Relaxed structures from a DFT study of interstitial O at the 90° Shockley partial in Si (Fd-3m)

They can include metastable forms and reference structures, such as a clean host or a free molecule. Learned potentials proposed many of the starting structures, and made any amorphous part.

The defect in the dipole's cell (OSi576), relaxed in r2SCAN:
577
Lattice="18.8602 -18.9094 0.0129 21.0645 18.9094 -0.0214 0 0 15.3992" pbc="T T T"
Si 19.641 -16.149 0.025
Si 21.828 -15.349 0.023
Si 15.071 -12.994 0.023
Si 21.737 -12.993 0.016
Si 17.293 -12.201 0.022
Si 23.921 -12.168 0.013
Si 10.551 -9.867 0.026
Si 17.262 -9.835 0.016
Si 23.892 -9.828 0.007
Si 19.488 -9.051 0.013
Si 19.519 -6.69 0.011
Si 28.318 -5.966 0.013
Si 8.258 -5.883 0.015
Si 15.07 -5.894 0.007
Si 21.747 -5.902 0.006
Si 28.335 -3.632 0.009
Si 8.184 -3.51 0.002
Si 15.168 -3.528 0.004
Si 21.853 -3.542 0.006
Si 3.677 -2.757 0.023
Si 17.442 -2.754 0.004
Si 17.741 -0.405 0.012
Si 1.08 0.397 0.036
Si 20.263 2.748 0.005
Si 34.013 2.705 0.035
Si 7.34 2.789 0.004
Si 13.746 2.894 0.016
Si 22.513 3.543 0.005
Si 36.223 3.55 0.015
Si 15.955 3.605 0.006
Si 29.368 5.824 0.027
Si 16.017 5.94 0.007
Si 22.619 5.902 0.004
Si 31.616 6.639 0.016
Si 18.227 6.711 0.002
Si 24.864 6.676 0.008
Si 24.893 9.044 0.005
Si 18.247 9.057 0.003
Si 13.847 9.819 0.018
Si 27.129 9.827 0.018
Si 20.455 9.85 -0.002
Si 13.821 12.151 0.047
Si 20.419 12.206 -0.003
Si 27.102 12.203 0.005
Si 22.628 12.995 -0.003
Si 22.533 15.354 -0.005
Si 18.096 16.131 -0.012
Si 30.536 -2.926 0.113
Si 3.346 -0.398 0.086
Si 7.63 0.427 0.075
Si 29.344 3.425 0.053
Si 13.35 0.613 0.263
Si 31.017 -0.68 0.508
Si 11.137 0.616 1.255
Si 33.196 -0.732 1.4
Si 11.719 -3.423 1.808
Si 10.58 2.867 1.76
Si 18.426 -12.983 1.944
Si 25.023 -12.963 1.924
Si 13.903 -12.248 1.948
Si 20.633 -12.195 1.939
Si 13.895 -9.857 1.936
Si 20.599 -9.839 1.935
Si 27.182 -9.827 1.904
Si 16.135 -9.057 1.943
Si 29.4 -9.108 1.922
Si 9.432 -9.04 1.949
Si 22.807 -9.042 1.934
Si 29.389 -6.792 1.925
Si 16.168 -6.682 1.943
Si 22.834 -6.691 1.931
Si 9.435 -6.636 1.934
Si 18.415 -5.904 1.937
Si 25.049 -5.912 1.922
Si 11.687 -5.822 1.872
Si 25.14 -3.558 1.923
Si 18.519 -3.541 1.939
Si 33.728 -2.946 1.878
Si 20.771 -2.75 1.927
Si 27.358 -2.792 1.946
Si 14.057 -2.7 1.909
Si 21.051 -0.399 1.91
Si 27.632 -0.433 1.873
Si 23.325 0.389 1.859
Si 37.698 0.411 1.918
Si 23.626 2.738 1.917
Si 4.075 2.76 1.938
Si 16.969 2.756 1.935
Si 19.195 3.546 1.931
Si 25.921 3.486 1.914
Si 6.226 3.605 1.907
Si 12.714 3.73 1.921
Si 32.732 5.792 1.94
Si 19.298 5.902 1.927
Si 25.992 5.864 1.921
Si 12.736 6.036 1.929
Si 14.951 6.739 1.932
Si 21.523 6.698 1.927
Si 8.34 6.762 1.862
Si 28.269 9.027 1.941
Si 14.953 9.067 1.941
Si 21.555 9.058 1.926
Si 23.78 9.846 1.927
Si 17.151 9.851 1.927
Si 17.112 12.195 1.924
Si 23.753 12.211 1.925
Si 19.305 12.992 1.923
Si 25.977 13.009 1.929
Si 19.205 15.344 1.917
Si 21.391 16.146 1.917
Si 21.072 18.506 1.93
Si 16.323 -16.135 1.955
Si 18.526 -15.34 1.951
Si 31.578 -6.026 2.009
Si 4.831 -3.534 1.952
Si 7.055 -2.706 1.959
Si 14.53 -0.372 2.009
Si 4.477 0.413 2.005
Si 16.748 0.402 1.959
Si 30.408 2.628 2.033
Si 32.759 3.371 1.975
Si 28.255 6.625 1.963
Si 31.547 -3.706 2.058
Si 6.79 -0.339 2.11
Si 29.846 0.314 2.291
O 33.162 0.068 2.838
Si 11.234 -0.341 3.463
Si 9.47 3.682 3.696
Si 26.089 -9.071 3.837
Si 26.092 -6.744 3.846
Si 12.792 -6.629 3.828
Si 28.308 -6.044 3.848
Si 21.85 -3.547 3.849
Si 24.076 -2.759 3.843
Si 10.658 -2.648 3.755
Si 24.305 -0.406 3.818
Si 36.567 -0.401 3.798
Si 26.527 0.364 3.765
Si 13.687 2.782 3.826
Si 22.527 3.54 3.841
Si 22.631 5.904 3.845
Si 9.451 6.006 3.764
Si 24.878 6.682 3.843
Si 18.236 9.04 3.847
Si 24.911 9.059 3.845
Si 20.41 12.196 3.847
Si 27.145 12.252 3.848
Si 22.617 12.987 3.847
Si 22.514 15.344 3.842
Si 18.099 16.158 3.839
Si 19.647 -16.143 3.876
Si 21.833 -15.341 3.874
Si 15.088 -12.97 3.87
Si 21.735 -12.99 3.865
Si 17.307 -12.188 3.869
Si 23.927 -12.194 3.859
Si 10.549 -9.869 3.87
Si 23.89 -9.851 3.855
Si 17.273 -9.83 3.864
Si 12.777 -9.028 3.853
Si 19.496 -9.049 3.86
Si 19.525 -6.692 3.857
Si 15.054 -5.867 3.865
Si 21.748 -5.901 3.854
Si 8.321 -5.802 3.867
Si 28.334 -3.736 3.853
Si 34.802 -3.585 3.862
Si 15.127 -3.491 3.87
Si 8.309 -3.387 3.857
Si 3.651 -2.766 3.867
Si 17.421 -2.741 3.865
Si 3.33 -0.405 3.874
Si 17.725 -0.392 3.919
Si 1.096 0.406 3.852
Si 13.431 0.425 3.901
Si 19.996 0.397 3.867
Si 20.275 2.748 3.852
Si 26.994 2.693 3.874
Si 34.038 2.812 3.919
Si 7.296 2.892 3.858
Si 15.903 3.554 3.855
Si 36.257 3.588 3.863
Si 29.363 5.813 3.917
Si 15.994 5.906 3.856
Si 31.613 6.635 3.866
Si 18.209 6.689 3.85
Si 11.644 6.771 3.85
Si 11.638 9.091 3.855
Si 13.856 9.818 3.872
Si 20.444 9.84 3.85
Si 27.151 9.859 3.856
Si 13.837 12.142 3.9
Si 16.011 12.973 3.854
Si 30.472 -2.878 4.009
Si 34.313 0.474 3.958
Si 29.336 3.41 3.976
Si 7.703 0.602 4.126
Si 29.94 -0.622 4.513
Si 9.908 0.607 5.125
Si 27.716 -0.616 5.508
Si 10.447 2.85 5.628
Si 11.709 -3.432 5.74
Si 37.699 0.407 5.72
Si 8.358 6.748 5.713
Si 16.316 -16.14 5.809
Si 18.522 -15.349 5.806
Si 18.42 -12.989 5.798
Si 25.024 -12.944 5.797
Si 13.946 -12.191 5.797
Si 20.628 -12.203 5.793
Si 13.918 -9.819 5.779
Si 20.591 -9.847 5.788
Si 27.196 -9.829 5.757
Si 22.798 -9.057 5.78
Si 29.401 -9.065 5.79
Si 9.429 -9.045 5.795
Si 16.154 -9.04 5.787
Si 16.182 -6.674 5.781
Si 22.818 -6.711 5.78
Si 29.399 -6.742 5.796
Si 9.433 -6.644 5.789
Si 31.604 -5.998 5.837
Si 18.426 -5.901 5.781
Si 25.029 -5.942 5.771
Si 11.68 -5.829 5.766
Si 4.816 -3.551 5.782
Si 25.093 -3.606 5.771
Si 18.532 -3.544 5.778
Si 27.303 -2.896 5.757
Si 33.708 -2.783 5.787
Si 7.025 -2.708 5.773
Si 14.017 -2.694 5.818
Si 20.782 -2.75 5.775
Si 21.066 -0.401 5.784
Si 4.317 0.408 5.825
Si 16.59 0.408 5.843
Si 23.304 0.403 5.762
Si 16.956 2.749 5.782
Si 4.08 2.773 5.787
Si 23.604 2.753 5.776
Si 19.191 3.539 5.773
Si 25.879 3.525 5.776
Si 6.237 3.63 5.802
Si 12.66 3.582 5.753
Si 32.86 3.554 5.842
Si 12.705 5.927 5.76
Si 19.297 5.898 5.773
Si 25.975 5.892 5.778
Si 32.782 5.915 5.805
Si 14.917 6.695 5.781
Si 21.525 6.688 5.771
Si 28.232 6.662 5.808
Si 14.937 9.034 5.793
Si 21.555 9.049 5.771
Si 28.259 9.048 5.788
Si 17.142 9.821 5.771
Si 23.781 9.834 5.772
Si 17.115 12.165 5.764
Si 23.749 12.199 5.768
Si 19.301 12.99 5.77
Si 25.97 12.993 5.771
Si 19.208 15.348 5.766
Si 21.397 16.15 5.768
Si 21.102 18.515 5.755
Si 31.582 -3.674 5.888
Si 6.526 -0.374 5.885
Si 33.451 -0.421 5.878
Si 14.267 -0.333 5.946
Si 30.647 2.684 5.895
Si 31.242 0.375 6.18
Si 9.813 -0.373 7.31
Si 26.773 0.331 7.517
Si 10.407 -2.681 7.598
Si 24.452 -0.409 7.629
Si 9.466 3.675 7.587
Si 9.443 5.997 7.64
Si 19.65 -16.146 7.73
Si 21.836 -15.345 7.726
Si 15.076 -12.986 7.726
Si 21.742 -12.988 7.718
Si 17.298 -12.195 7.724
Si 23.926 -12.16 7.713
Si 10.546 -9.849 7.729
Si 17.265 -9.831 7.717
Si 23.9 -9.819 7.708
Si 12.785 -9.044 7.705
Si 19.49 -9.048 7.713
Si 26.108 -9.039 7.683
Si 12.814 -6.661 7.679
Si 19.52 -6.688 7.711
Si 26.127 -6.699 7.696
Si 8.258 -5.882 7.713
Si 15.07 -5.892 7.707
Si 21.747 -5.9 7.705
Si 28.339 -5.933 7.716
Si 28.383 -3.588 7.721
Si 34.81 -3.635 7.68
Si 8.183 -3.509 7.7
Si 15.167 -3.527 7.704
Si 21.852 -3.541 7.704
Si 3.677 -2.757 7.722
Si 17.441 -2.754 7.703
Si 24.087 -2.752 7.692
Si 17.74 -0.405 7.71
Si 36.737 -0.405 7.685
Si 1.088 0.4 7.738
Si 19.98 0.399 7.689
Si 34.536 0.39 7.726
Si 20.262 2.748 7.702
Si 27.027 2.692 7.663
Si 7.341 2.79 7.703
Si 13.746 2.893 7.715
Si 29.335 3.437 7.744
Si 22.513 3.543 7.701
Si 15.956 3.604 7.704
Si 36.234 3.56 7.724
Si 29.362 5.835 7.724
Si 16.017 5.939 7.705
Si 22.619 5.902 7.701
Si 11.647 6.738 7.68
Si 18.227 6.711 7.699
Si 24.864 6.677 7.705
Si 31.604 6.665 7.721
Si 24.893 9.044 7.702
Si 11.644 9.06 7.686
Si 18.247 9.058 7.699
Si 13.85 9.822 7.719
Si 20.456 9.849 7.696
Si 27.128 9.828 7.714
Si 13.827 12.155 7.749
Si 20.42 12.205 7.694
Si 27.102 12.204 7.702
Si 16.021 12.939 7.686
Si 22.629 12.995 7.695
Si 22.532 15.354 7.693
Si 18.104 16.137 7.694
Si 30.595 -2.854 7.846
Si 3.351 -0.398 7.785
Si 7.629 0.427 7.773
Si 34.023 2.724 7.755
Si 13.35 0.612 7.962
Si 31.126 -0.608 8.359
Si 11.136 0.615 8.954
Si 33.314 -0.609 9.415
Si 11.719 -3.421 9.508
Si 10.58 2.866 9.459
Si 18.426 -12.985 9.645
Si 25.026 -12.96 9.624
Si 13.897 -12.249 9.649
Si 20.633 -12.196 9.64
Si 13.893 -9.857 9.637
Si 20.598 -9.84 9.634
Si 27.187 -9.822 9.604
Si 16.133 -9.059 9.643
Si 29.405 -9.101 9.621
Si 22.806 -9.042 9.633
Si 29.399 -6.782 9.625
Si 16.166 -6.683 9.643
Si 22.833 -6.692 9.629
Si 9.433 -6.63 9.636
Si 18.413 -5.905 9.637
Si 25.048 -5.91 9.62
Si 11.686 -5.82 9.573
Si 25.136 -3.558 9.62
Si 18.517 -3.541 9.638
Si 33.745 -2.899 9.623
Si 20.767 -2.75 9.625
Si 27.351 -2.786 9.644
Si 14.057 -2.699 9.609
Si 21.047 -0.399 9.608
Si 27.593 -0.427 9.564
Si 23.319 0.39 9.556
Si 37.726 0.406 9.63
Si 23.622 2.74 9.615
Si 4.08 2.76 9.639
Si 16.97 2.756 9.634
Si 19.197 3.545 9.63
Si 25.916 3.489 9.612
Si 6.23 3.607 9.608
Si 12.714 3.728 9.62
Si 32.719 5.811 9.636
Si 19.3 5.9 9.624
Si 25.989 5.867 9.62
Si 12.737 6.035 9.627
Si 14.952 6.735 9.63
Si 21.524 6.697 9.626
Si 8.343 6.765 9.561
Si 28.266 9.032 9.64
Si 14.956 9.061 9.638
Si 21.556 9.057 9.624
Si 17.154 9.845 9.625
Si 23.781 9.845 9.625
Si 17.118 12.187 9.623
Si 23.754 12.21 9.623
Si 19.309 12.988 9.622
Si 25.978 13.007 9.628
Si 19.21 15.338 9.618
Si 21.396 16.143 9.619
Si 21.092 18.503 9.637
Si 16.331 -16.143 9.658
Si 18.53 -15.341 9.654
Si 9.428 -9.032 9.653
Si 31.592 -6.02 9.71
Si 4.832 -3.536 9.65
Si 7.056 -2.706 9.659
Si 14.531 -0.372 9.709
Si 4.481 0.414 9.705
Si 16.75 0.402 9.659
Si 30.38 2.65 9.73
Si 32.73 3.397 9.657
Si 28.249 6.633 9.662
Si 31.573 -3.697 9.772
Si 6.793 -0.34 9.809
Si 29.784 0.344 9.993
Si 11.234 -0.341 11.163
Si 34.252 0.337 11.389
Si 9.47 3.68 11.395
Si 26.088 -9.074 11.535
Si 26.088 -6.747 11.544
Si 12.792 -6.628 11.528
Si 28.303 -6.048 11.544
Si 28.322 -3.741 11.547
Si 21.843 -3.55 11.546
Si 24.067 -2.76 11.538
Si 10.658 -2.647 11.456
Si 24.29 -0.405 11.518
Si 36.566 -0.417 11.49
Si 26.507 0.368 11.466
Si 33.986 2.703 11.549
Si 13.687 2.782 11.526
Si 22.527 3.54 11.543
Si 36.21 3.532 11.549
Si 22.63 5.904 11.546
Si 9.451 6.004 11.462
Si 18.211 6.683 11.548
Si 24.878 6.682 11.544
Si 11.644 6.768 11.548
Si 18.24 9.032 11.544
Si 24.91 9.059 11.546
Si 20.446 9.837 11.55
Si 20.413 12.193 11.547
Si 27.145 12.252 11.55
Si 22.62 12.984 11.547
Si 22.519 15.34 11.543
Si 18.103 16.144 11.54
Si 19.651 -16.146 11.578
Si 21.835 -15.342 11.575
Si 15.065 -13.01 11.567
Si 21.735 -12.992 11.565
Si 17.288 -12.212 11.567
Si 23.927 -12.196 11.558
Si 10.546 -9.866 11.571
Si 23.889 -9.853 11.554
Si 17.262 -9.847 11.562
Si 19.487 -9.06 11.559
Si 12.776 -9.028 11.553
Si 19.519 -6.7 11.556
Si 15.054 -5.867 11.566
Si 21.742 -5.905 11.552
Si 8.32 -5.801 11.57
Si 34.812 -3.617 11.572
Si 15.128 -3.491 11.57
Si 8.308 -3.387 11.558
Si 3.655 -2.768 11.567
Si 17.422 -2.741 11.565
Si 3.339 -0.406 11.576
Si 17.726 -0.392 11.62
Si 1.109 0.405 11.556
Si 13.432 0.425 11.6
Si 19.998 0.397 11.569
Si 20.275 2.749 11.552
Si 26.983 2.697 11.574
Si 7.297 2.891 11.559
Si 15.904 3.553 11.555
Si 29.355 5.826 11.616
Si 15.995 5.904 11.555
Si 31.606 6.64 11.567
Si 11.638 9.087 11.553
Si 13.857 9.807 11.57
Si 27.15 9.86 11.558
Si 13.841 12.127 11.597
Si 16.018 12.95 11.556
Si 30.456 -2.881 11.698
Si 29.318 3.428 11.675
Si 7.704 0.601 11.826
Si 29.886 -0.628 12.171
Si 9.908 0.606 12.825
Si 27.69 -0.625 13.207
Si 10.447 2.85 13.328
Si 11.709 -3.432 13.441
Si 27.282 -2.907 13.448
Si 33.397 -0.432 13.392
Si 37.695 0.393 13.413
Si 8.357 6.743 13.412
Si 21.102 18.509 13.448
Si 16.3 -16.156 13.498
Si 18.508 -15.357 13.499
Si 18.413 -12.998 13.495
Si 25.023 -12.947 13.496
Si 13.939 -12.206 13.492
Si 20.621 -12.209 13.491
Si 20.585 -9.853 13.487
Si 13.914 -9.829 13.476
Si 27.191 -9.835 13.455
Si 22.793 -9.063 13.478
Si 29.397 -9.074 13.487
Si 9.43 -9.047 13.498
Si 16.15 -9.046 13.485
Si 29.39 -6.754 13.491
Si 16.18 -6.679 13.48
Si 22.811 -6.717 13.478
Si 9.433 -6.645 13.491
Si 31.597 -6.019 13.526
Si 18.425 -5.904 13.48
Si 25.021 -5.949 13.468
Si 11.68 -5.829 13.467
Si 4.817 -3.552 13.483
Si 25.075 -3.613 13.466
Si 18.532 -3.546 13.478
Si 20.782 -2.751 13.476
Si 33.689 -2.8 13.469
Si 7.026 -2.708 13.474
Si 14.017 -2.694 13.518
Si 21.066 -0.401 13.488
Si 4.319 0.407 13.528
Si 16.591 0.408 13.543
Si 23.305 0.403 13.469
Si 16.957 2.75 13.482
Si 4.08 2.771 13.487
Si 23.604 2.752 13.479
Si 19.192 3.539 13.475
Si 25.879 3.525 13.482
Si 32.854 3.507 13.505
Si 6.237 3.628 13.502
Si 12.66 3.581 13.453
Si 12.704 5.926 13.459
Si 19.297 5.898 13.475
Si 25.975 5.892 13.481
Si 32.783 5.881 13.487
Si 14.916 6.692 13.481
Si 21.525 6.688 13.473
Si 28.232 6.663 13.515
Si 14.937 9.03 13.493
Si 21.555 9.049 13.473
Si 28.259 9.049 13.491
Si 17.146 9.805 13.469
Si 23.781 9.833 13.473
Si 17.124 12.143 13.46
Si 23.749 12.198 13.47
Si 19.304 12.986 13.469
Si 25.97 12.993 13.473
Si 19.213 15.344 13.466
Si 21.401 16.146 13.468
Si 31.567 -3.7 13.566
Si 6.527 -0.374 13.587
Si 14.267 -0.333 13.646
Si 30.627 2.682 13.579
Si 31.198 0.366 13.794
Si 9.814 -0.373 15.011
Si 26.785 0.325 15.23
Si 34.809 -3.663 15.349
Si 10.407 -2.681 15.298
Si 24.459 -0.412 15.334
Si 34.511 0.381 15.254
Si 9.465 3.674 15.288
Si 9.441 5.996 15.34
Si 26.098 -9.054 15.381
Si 12.786 -9.05 15.403
Si 12.814 -6.664 15.378
Si 26.109 -6.719 15.393
Si 24.088 -2.754 15.394
Si 36.714 -0.415 15.366
Si 19.98 0.398 15.392
Si 27.033 2.687 15.366
Si 11.646 6.736 15.379
Si 11.641 9.057 15.385
Si 16.021 12.919 15.371
